Relaxed structures from a DFT study of La in place of Hf at the 180° domain wall on (010) in polar orthorhombic (Pca21) HfO2

They can include metastable forms and reference structures, such as a clean host or a free molecule. Learned potentials proposed many of the starting structures, and made any amorphous part.

The defect with the wall at one place (Hf111LaO224, charge -1), relaxed in r2SCAN+rVV10:
336
Lattice="10.0866 5.2312 0 0 10.4624 0 0.0001 0.0002 35.0619" pbc="T T T"
O 1.299 1.246 0.23
O 1.299 6.477 0.23
O 6.342 6.477 0.23
O 3.821 6.599 0.23
O 8.864 6.599 0.23
O 6.342 11.708 0.23
O 3.821 11.83 0.23
O 8.864 11.83 0.23
Hf 0.078 2.794 1.151
Hf 5.122 2.794 1.151
Hf 2.6 5.05 1.151
Hf 7.643 5.05 1.151
Hf 0.078 8.025 1.151
Hf 5.122 8.026 1.151
Hf 2.6 10.281 1.151
Hf 7.643 10.281 1.151
O 1.952 3.28 2.108
O 4.474 4.565 2.107
O 1.953 8.511 2.107
O 6.996 8.511 2.107
O 4.474 9.796 2.107
O 9.518 9.796 2.107
O 6.996 13.742 2.107
O 9.518 15.027 2.107
O 1.963 5.898 2.879
O 7.006 5.897 2.878
O 4.484 7.178 2.879
O 9.528 7.178 2.878
O 1.963 11.129 2.879
O 7.005 11.129 2.878
O 4.484 12.409 2.879
O 9.528 12.409 2.878
Hf 0.098 0.173 3.836
Hf 2.62 2.439 3.836
Hf 0.098 5.404 3.836
Hf 5.142 5.405 3.836
Hf 2.62 7.671 3.836
Hf 7.663 7.671 3.836
Hf 5.141 10.636 3.836
Hf 7.663 12.902 3.835
O 3.879 3.848 4.784
O 1.358 3.996 4.784
O 6.401 3.996 4.783
O 3.879 9.079 4.784
O 8.922 9.079 4.782
O 1.358 9.227 4.783
O 6.4 9.228 4.783
O 8.922 14.31 4.782
O 1.354 1.382 5.204
O 3.876 6.462 5.204
O 8.919 6.462 5.203
O 1.354 6.613 5.204
O 6.397 6.614 5.203
O 3.876 11.693 5.205
O 8.919 11.692 5.202
O 6.397 11.846 5.203
Hf 0.094 2.786 6.159
Hf 5.137 2.787 6.16
Hf 2.616 5.057 6.16
Hf 7.659 5.058 6.159
Hf 0.094 8.018 6.159
Hf 5.138 8.018 6.16
Hf 2.615 10.288 6.16
Hf 7.659 10.289 6.159
O 1.935 3.298 7.131
O 4.457 4.547 7.13
O 1.936 8.528 7.129
O 6.979 8.528 7.126
O 4.455 9.777 7.131
O 9.5 9.778 7.128
O 6.978 13.76 7.127
O 9.502 15.01 7.127
O 1.933 5.915 7.86
O 6.975 5.915 7.858
O 4.455 7.162 7.862
O 9.498 7.16 7.858
O 1.933 11.146 7.861
O 6.971 11.146 7.858
O 4.453 12.393 7.862
O 9.496 12.39 7.856
Hf 0.092 0.168 8.844
Hf 2.613 2.441 8.845
Hf 0.093 5.401 8.842
Hf 5.135 5.401 8.844
Hf 2.614 7.675 8.845
Hf 7.657 7.674 8.841
Hf 5.132 10.633 8.845
Hf 7.655 12.905 8.842
O 3.877 3.841 9.792
O 1.356 4.001 9.793
O 6.398 4.004 9.789
O 3.878 9.074 9.797
O 8.921 9.072 9.789
O 1.359 9.232 9.787
O 6.398 9.235 9.787
O 8.919 14.303 9.782
O 1.35 1.382 10.208
O 3.871 6.457 10.205
O 8.913 6.461 10.195
O 1.349 6.616 10.202
O 6.393 6.618 10.2
O 3.87 11.689 10.209
O 8.913 11.687 10.195
O 6.391 11.848 10.202
Hf 0.092 2.783 11.17
Hf 5.132 2.786 11.171
Hf 2.611 5.055 11.171
Hf 7.661 5.062 11.17
Hf 0.09 8.021 11.167
Hf 5.136 8.018 11.171
Hf 2.609 10.287 11.18
Hf 7.658 10.287 11.164
O 1.936 3.292 12.14
O 4.449 4.547 12.136
O 1.932 8.524 12.134
O 6.978 8.524 12.122
O 4.45 9.776 12.145
O 9.498 9.774 12.133
O 6.978 13.758 12.119
O 9.525 15.029 12.102
O 9.479 12.371 12.844
O 1.924 5.917 12.866
O 6.96 5.913 12.863
O 4.441 7.162 12.866
O 9.492 7.157 12.859
O 1.938 11.142 12.887
O 6.953 11.133 12.859
O 4.453 12.397 12.877
Hf 0.082 5.405 13.849
Hf 7.649 7.677 13.85
Hf 7.627 12.894 13.837
Hf 0.076 0.163 13.862
Hf 2.604 2.443 13.868
Hf 5.112 5.407 13.855
Hf 2.605 7.671 13.856
Hf 5.129 10.633 13.861
O 8.882 14.305 14.654
O 3.86 3.855 14.809
O 1.352 4.002 14.789
O 6.362 3.984 14.784
O 3.871 9.076 14.811
O 8.906 9.096 14.788
O 1.345 9.202 14.799
O 6.393 9.227 14.793
O 1.339 1.368 15.244
O 3.862 6.473 15.224
O 8.888 6.486 15.183
O 1.351 6.606 15.219
O 6.373 6.619 15.2
O 3.875 11.711 15.23
O 8.898 11.711 15.204
O 6.385 11.833 15.229
Hf 7.617 5.054 16.137
Hf 0.053 8.01 16.138
Hf 0.083 2.82 16.169
Hf 5.14 2.797 16.198
Hf 2.607 5.055 16.189
Hf 5.15 8.025 16.195
Hf 2.645 10.28 16.173
Hf 7.65 10.29 16.192
O 9.432 15.002 16.865
O 4.473 4.578 17.142
O 6.981 8.528 17.14
O 4.515 9.803 17.123
O 9.535 9.868 17.096
O 6.999 13.746 17.126
O 1.951 3.309 17.153
O 1.852 8.61 17.238
O 9.431 7.323 17.848
O 1.945 5.927 17.903
O 7.001 5.893 17.903
O 4.464 7.188 17.916
O 7.016 11.113 17.931
O 2.26 11.216 17.89
O 9.515 12.465 17.93
O 4.595 12.478 17.976
La 0.147 10.527 18.788
Hf 2.657 2.477 18.903
Hf 0.071 5.412 18.874
Hf 5.131 5.419 18.885
Hf 2.6 7.641 18.907
Hf 7.652 7.67 18.883
Hf 5.125 10.65 18.879
Hf 7.624 12.897 18.885
O 1.303 3.881 19.799
O 6.331 3.877 19.811
O 3.838 4.006 19.839
O 6.362 9.105 19.823
O 3.854 9.221 19.816
O 8.876 9.217 19.815
O 8.798 14.32 19.935
O 1.417 8.945 20.015
O 1.317 6.526 20.271
O 3.847 6.493 20.275
O 6.354 6.589 20.253
O 3.906 11.714 20.29
O 8.901 11.69 20.264
O 6.398 11.832 20.283
O 1.448 1.439 20.351
O 8.846 6.551 20.352
Hf 0.05 2.781 21.184
Hf 5.097 2.794 21.205
Hf 2.552 5.051 21.206
Hf 7.607 5.057 21.213
Hf 0.024 7.979 21.24
Hf 5.093 8.035 21.195
Hf 2.586 10.284 21.221
Hf 7.617 10.279 21.199
O 3.228 3.283 22.174
O 0.706 4.553 22.181
O 5.742 4.564 22.171
O 3.27 8.528 22.209
O 8.265 8.542 22.192
O 0.687 9.802 22.183
O 5.748 9.8 22.171
O 8.268 13.768 22.248
O 3.211 5.902 22.939
O 5.739 7.175 22.931
O 8.269 11.146 22.934
O 5.729 12.409 22.946
O 0.665 1.957 22.958
O 8.233 5.897 22.965
O 0.707 7.166 22.96
O 3.205 11.13 22.96
Hf 0.014 0.174 23.887
Hf 2.535 2.443 23.885
Hf 0.023 5.396 23.895
Hf 5.067 5.409 23.886
Hf 2.555 7.674 23.897
Hf 7.59 7.673 23.886
Hf 5.064 10.636 23.889
Hf 7.584 12.9 23.912
O 1.287 3.849 24.862
O 6.327 3.852 24.859
O 3.807 4.001 24.854
O 1.291 9.077 24.858
O 6.33 9.081 24.855
O 3.814 9.234 24.869
O 8.852 9.23 24.863
O 8.855 14.462 24.879
O 1.278 1.23 25.278
O 1.282 6.459 25.284
O 6.32 6.464 25.276
O 3.805 6.618 25.274
O 8.841 6.62 25.286
O 6.318 11.687 25.283
O 8.848 11.841 25.283
O 3.799 11.853 25.275
Hf 0.023 2.784 26.217
Hf 5.062 2.788 26.216
Hf 2.545 5.059 26.217
Hf 7.586 5.063 26.218
Hf 0.026 8.019 26.218
Hf 5.069 8.019 26.218
Hf 2.544 10.293 26.215
Hf 7.588 10.287 26.22
O 3.223 3.3 27.203
O 0.704 4.544 27.206
O 5.742 4.546 27.204
O 3.225 8.53 27.205
O 8.268 8.531 27.207
O 0.706 9.775 27.207
O 5.748 9.774 27.207
O 8.266 13.762 27.208
O 0.696 1.932 27.938
O 3.218 5.913 27.937
O 8.26 5.911 27.941
O 0.694 7.165 27.941
O 5.741 7.164 27.938
O 3.219 11.144 27.937
O 8.26 11.142 27.94
O 5.737 12.396 27.937
Hf 0.017 0.171 28.902
Hf 2.538 2.442 28.901
Hf 0.017 5.403 28.901
Hf 5.06 5.404 28.902
Hf 2.538 7.674 28.901
Hf 7.582 7.673 28.903
Hf 5.06 10.635 28.901
Hf 7.581 12.905 28.901
O 1.28 3.846 29.863
O 6.323 3.847 29.862
O 3.801 3.998 29.862
O 1.28 9.078 29.863
O 6.323 9.078 29.863
O 3.801 9.23 29.862
O 8.845 9.229 29.863
O 8.845 14.46 29.864
O 1.274 1.232 30.283
O 1.274 6.463 30.284
O 6.317 6.464 30.284
O 3.795 6.613 30.282
O 8.839 6.612 30.285
O 6.316 11.695 30.283
O 3.795 11.844 30.283
O 8.838 11.843 30.284
Hf 0.013 2.789 31.226
Hf 5.056 2.789 31.225
Hf 2.534 5.056 31.225
Hf 7.578 5.055 31.225
Hf 0.013 8.02 31.225
Hf 5.056 8.021 31.225
Hf 2.534 10.287 31.225
Hf 7.577 10.287 31.225
O 3.192 3.283 32.187
O 0.67 4.562 32.188
O 5.713 4.562 32.188
O 3.191 8.514 32.188
O 8.235 8.514 32.188
O 0.67 9.793 32.188
O 5.713 9.793 32.188
O 8.235 13.745 32.188
O 0.677 1.95 32.959
O 3.199 5.895 32.959
O 8.242 5.895 32.96
O 0.677 7.181 32.96
O 5.72 7.181 32.959
O 3.199 11.126 32.959
O 8.242 11.126 32.96
O 5.72 12.412 32.959
Hf 0.03 0.179 33.911
Hf 2.552 2.434 33.91
Hf 0.03 5.41 33.91
Hf 5.073 5.41 33.91
Hf 2.552 7.665 33.911
Hf 7.595 7.666 33.91
Hf 5.073 10.642 33.91
Hf 7.595 12.897 33.911
O 3.852 3.862 34.836
O 1.33 3.982 34.836
O 6.373 3.982 34.836
O 3.852 9.093 34.836
O 8.895 9.093 34.836
O 1.33 9.214 34.836
O 6.373 9.214 34.836
O 8.895 14.325 34.836

The defect with the wall at one place (Hf111LaO224, charge -1), relaxed in r2SCAN+rVV10:
336
Lattice="10.0866 5.2312 0 0 10.4624 0 0.0001 0.0002 35.0619" pbc="T T T"
O 1.301 1.246 0.23
O 1.301 6.477 0.23
O 6.344 6.477 0.23
O 3.823 6.598 0.23
O 8.866 6.598 0.23
O 6.344 11.709 0.23
O 3.823 11.83 0.23
O 8.866 11.83 0.23
Hf 0.08 2.794 1.151
Hf 5.123 2.794 1.151
Hf 2.602 5.05 1.151
Hf 7.645 5.05 1.151
Hf 0.08 8.026 1.151
Hf 5.123 8.026 1.151
Hf 2.602 10.281 1.151
Hf 7.645 10.281 1.15
O 1.953 3.28 2.107
O 4.475 4.564 2.107
O 1.954 8.511 2.107
O 6.997 8.511 2.107
O 4.475 9.796 2.107
O 9.518 9.796 2.107
O 6.997 13.742 2.107
O 9.518 15.027 2.107
O 1.963 5.898 2.878
O 7.006 5.898 2.878
O 4.485 7.178 2.879
O 9.528 7.178 2.878
O 1.963 11.129 2.878
O 7.006 11.129 2.878
O 4.484 12.409 2.878
O 9.528 12.409 2.878
Hf 0.099 0.173 3.836
Hf 2.62 2.439 3.836
Hf 0.099 5.404 3.836
Hf 5.142 5.405 3.836
Hf 2.62 7.67 3.836
Hf 7.664 7.671 3.836
Hf 5.142 10.636 3.836
Hf 7.664 12.902 3.836
O 3.88 3.847 4.784
O 1.358 3.996 4.784
O 6.401 3.996 4.783
O 3.879 9.079 4.784
O 8.923 9.079 4.782
O 1.358 9.227 4.783
O 6.401 9.228 4.783
O 8.923 14.31 4.782
O 1.355 1.383 5.204
O 3.876 6.461 5.204
O 8.919 6.461 5.202
O 1.355 6.614 5.203
O 6.398 6.614 5.203
O 3.876 11.692 5.205
O 8.919 11.692 5.202
O 6.397 11.846 5.203
Hf 0.094 2.786 6.159
Hf 5.137 2.786 6.161
Hf 2.616 5.057 6.16
Hf 7.659 5.058 6.159
Hf 0.094 8.017 6.159
Hf 5.137 8.018 6.161
Hf 2.615 10.288 6.16
Hf 7.659 10.289 6.16
O 1.934 3.298 7.131
O 4.456 4.546 7.13
O 1.935 8.528 7.129
O 6.978 8.528 7.127
O 4.454 9.777 7.131
O 9.499 9.777 7.128
O 6.977 13.76 7.128
O 9.501 15.009 7.127
O 1.932 5.915 7.86
O 6.973 5.915 7.858
O 4.454 7.162 7.862
O 9.497 7.159 7.858
O 1.932 11.146 7.861
O 6.97 11.146 7.858
O 4.451 12.392 7.863
O 9.494 12.39 7.856
Hf 0.091 0.167 8.844
Hf 2.611 2.441 8.846
Hf 0.091 5.401 8.842
Hf 5.134 5.401 8.845
Hf 2.613 7.675 8.846
Hf 7.656 7.674 8.842
Hf 5.131 10.632 8.846
Hf 7.653 12.905 8.843
O 3.875 3.84 9.794
O 1.355 4.001 9.794
O 6.396 4.004 9.791
O 3.876 9.073 9.798
O 8.92 9.072 9.79
O 1.358 9.232 9.788
O 6.397 9.235 9.788
O 8.917 14.302 9.783
O 1.349 1.382 10.208
O 3.869 6.456 10.205
O 8.911 6.46 10.195
O 1.348 6.616 10.202
O 6.391 6.618 10.201
O 3.868 11.688 10.21
O 8.911 11.686 10.195
O 6.389 11.848 10.202
Hf 0.09 2.783 11.171
Hf 5.13 2.785 11.173
Hf 2.609 5.055 11.172
Hf 7.659 5.062 11.171
Hf 0.088 8.02 11.168
Hf 5.133 8.017 11.173
Hf 2.607 10.287 11.182
Hf 7.656 10.287 11.165
O 1.93 3.293 12.143
O 4.444 4.545 12.14
O 1.929 8.524 12.136
O 6.973 8.525 12.125
O 4.446 9.775 12.147
O 9.493 9.772 12.136
O 6.974 13.759 12.123
O 9.521 15.028 12.102
O 9.476 12.37 12.843
O 1.92 5.917 12.865
O 6.955 5.913 12.864
O 4.438 7.16 12.867
O 9.486 7.156 12.858
O 1.934 11.143 12.886
O 6.95 11.133 12.859
O 4.45 12.396 12.878
Hf 0.082 5.403 13.85
Hf 7.626 12.895 13.838
Hf 0.073 0.162 13.861
Hf 2.603 2.444 13.871
Hf 5.11 5.404 13.857
Hf 2.604 7.671 13.857
Hf 7.646 7.677 13.851
Hf 5.126 10.632 13.863
O 8.882 14.301 14.656
O 3.858 3.851 14.819
O 1.351 4.005 14.799
O 6.361 3.987 14.793
O 3.87 9.073 14.815
O 8.905 9.093 14.795
O 1.343 9.205 14.799
O 6.392 9.23 14.8
O 1.335 1.374 15.241
O 3.859 6.466 15.224
O 8.884 6.48 15.179
O 1.349 6.608 15.216
O 6.37 6.624 15.201
O 3.871 11.705 15.23
O 8.897 11.706 15.203
O 6.384 11.838 15.229
Hf 7.612 5.059 16.143
Hf 0.052 8.007 16.139
Hf 0.078 2.818 16.171
Hf 5.136 2.794 16.204
Hf 2.603 5.059 16.2
Hf 5.142 8.023 16.2
Hf 2.634 10.28 16.177
Hf 7.646 10.293 16.194
O 9.419 14.99 16.875
O 4.486 9.79 17.144
O 9.515 9.859 17.117
O 1.918 3.324 17.182
O 4.45 4.563 17.165
O 6.953 8.548 17.165
O 1.844 8.604 17.236
O 6.978 13.761 17.154
O 9.399 7.306 17.828
O 1.938 5.945 17.901
O 6.991 5.91 17.896
O 4.452 7.172 17.902
O 7 11.13 17.917
O 2.226 11.218 17.88
O 9.503 12.453 17.919
O 4.575 12.457 17.962
La 0.115 0.07 18.799
Hf 2.661 2.469 18.904
Hf 0.095 5.406 18.875
Hf 5.142 5.411 18.89
Hf 2.617 7.672 18.91
Hf 7.655 7.693 18.894
Hf 5.138 10.64 18.883
Hf 7.64 12.892 18.89
O 1.36 4.006 19.849
O 6.395 4.005 19.845
O 3.919 9.09 19.838
O 8.932 9.104 19.826
O 3.891 3.875 19.864
O 6.412 9.239 19.855
O 1.464 9.105 19.99
O 8.846 14.175 20.003
O 1.453 1.436 20.336
O 3.872 6.478 20.27
O 1.36 6.574 20.28
O 6.373 6.603 20.251
O 3.926 11.704 20.283
O 8.941 11.657 20.256
O 6.423 11.841 20.283
O 8.853 6.575 20.38
Hf 0.103 2.784 21.21
Hf 5.157 2.796 21.228
Hf 2.617 5.056 21.23
Hf 7.676 5.058 21.23
Hf 5.155 8.02 21.22
Hf 2.655 10.291 21.249
Hf 7.679 10.288 21.216
Hf 0.123 7.981 21.262
O 1.975 3.31 22.213
O 4.488 4.57 22.193
O 7.014 8.508 22.185
O 4.505 9.791 22.194
O 9.528 9.788 22.195
O 6.978 13.759 22.222
O 9.55 15.035 22.197
O 1.974 8.528 22.272
O 1.952 5.905 22.969
O 7.015 5.896 22.971
O 4.491 7.18 22.967
O 9.563 7.198 22.997
O 1.982 11.124 22.989
O 7.007 11.126 22.964
O 4.485 12.412 22.966
O 9.511 12.402 22.984
Hf 0.101 0.18 23.914
Hf 2.612 2.438 23.913
Hf 0.091 5.401 23.917
Hf 5.141 5.411 23.909
Hf 2.62 7.662 23.939
Hf 7.669 7.668 23.904
Hf 5.139 10.646 23.914
Hf 7.648 12.896 23.918
O 3.839 3.981 24.849
O 6.366 9.098 24.846
O 8.881 14.441 24.849
O 1.317 3.866 24.858
O 6.359 3.867 24.86
O 1.319 9.094 24.875
O 3.845 9.214 24.854
O 8.883 9.21 24.855
O 1.351 1.371 25.318
O 3.88 6.468 25.315
O 8.914 6.473 25.31
O 1.345 6.594 25.315
O 6.397 6.605 25.302
O 3.872 11.709 25.309
O 8.91 11.703 25.313
O 6.389 11.832 25.306
Hf 0.045 2.791 26.219
Hf 5.086 2.797 26.219
Hf 2.567 5.048 26.22
Hf 7.61 5.052 26.216
Hf 0.041 8.026 26.221
Hf 5.096 8.027 26.216
Hf 2.568 10.283 26.219
Hf 7.611 10.28 26.219
O 3.213 3.28 27.187
O 0.691 4.561 27.19
O 5.733 4.566 27.188
O 3.217 8.51 27.185
O 8.254 8.512 27.186
O 0.691 9.794 27.195
O 5.735 9.797 27.184
O 8.254 13.744 27.186
O 0.674 1.95 27.964
O 3.194 5.895 27.963
O 8.24 5.896 27.961
O 0.674 7.181 27.962
O 5.72 7.181 27.959
O 3.197 11.127 27.962
O 8.24 11.127 27.962
O 5.719 12.411 27.959
Hf 0.019 0.175 28.906
Hf 2.54 2.438 28.906
Hf 0.02 5.406 28.905
Hf 5.062 5.407 28.904
Hf 2.541 7.671 28.903
Hf 7.585 7.669 28.905
Hf 5.063 10.638 28.904
Hf 7.584 12.901 28.904
O 1.285 3.853 29.86
O 6.328 3.853 29.858
O 3.806 3.992 29.858
O 1.285 9.084 29.86
O 6.328 9.085 29.857
O 3.807 9.223 29.858
O 8.85 9.222 29.858
O 8.849 14.453 29.859
O 1.28 1.238 30.29
O 1.28 6.468 30.289
O 6.323 6.469 30.288
O 3.801 6.609 30.288
O 8.844 6.608 30.291
O 6.323 11.7 30.288
O 3.802 11.839 30.289
O 8.844 11.839 30.289
Hf 0.018 2.791 31.225
Hf 5.061 2.791 31.224
Hf 2.54 5.055 31.224
Hf 7.583 5.054 31.224
Hf 0.018 8.021 31.224
Hf 5.061 8.022 31.224
Hf 2.54 10.285 31.224
Hf 7.583 10.286 31.224
O 3.194 3.282 32.186
O 0.672 4.563 32.186
O 5.715 4.563 32.185
O 3.195 8.514 32.186
O 8.237 8.514 32.186
O 0.672 9.794 32.186
O 5.716 9.794 32.185
O 8.237 13.745 32.186
O 0.677 1.952 32.961
O 3.199 5.894 32.96
O 8.242 5.894 32.961
O 0.678 7.182 32.961
O 5.721 7.183 32.96
O 3.199 11.125 32.961
O 8.243 11.125 32.96
O 5.721 12.414 32.96
Hf 0.032 0.179 33.91
Hf 2.554 2.434 33.91
Hf 0.032 5.411 33.91
Hf 5.075 5.411 33.91
Hf 2.554 7.665 33.91
Hf 7.597 7.665 33.91
Hf 5.075 10.642 33.91
Hf 7.597 12.897 33.91
O 3.853 3.862 34.836
O 1.332 3.983 34.836
O 6.375 3.983 34.835
O 3.853 9.093 34.836
O 8.897 9.093 34.835
O 1.332 9.214 34.836
O 6.375 9.214 34.836
O 8.897 14.324 34.836
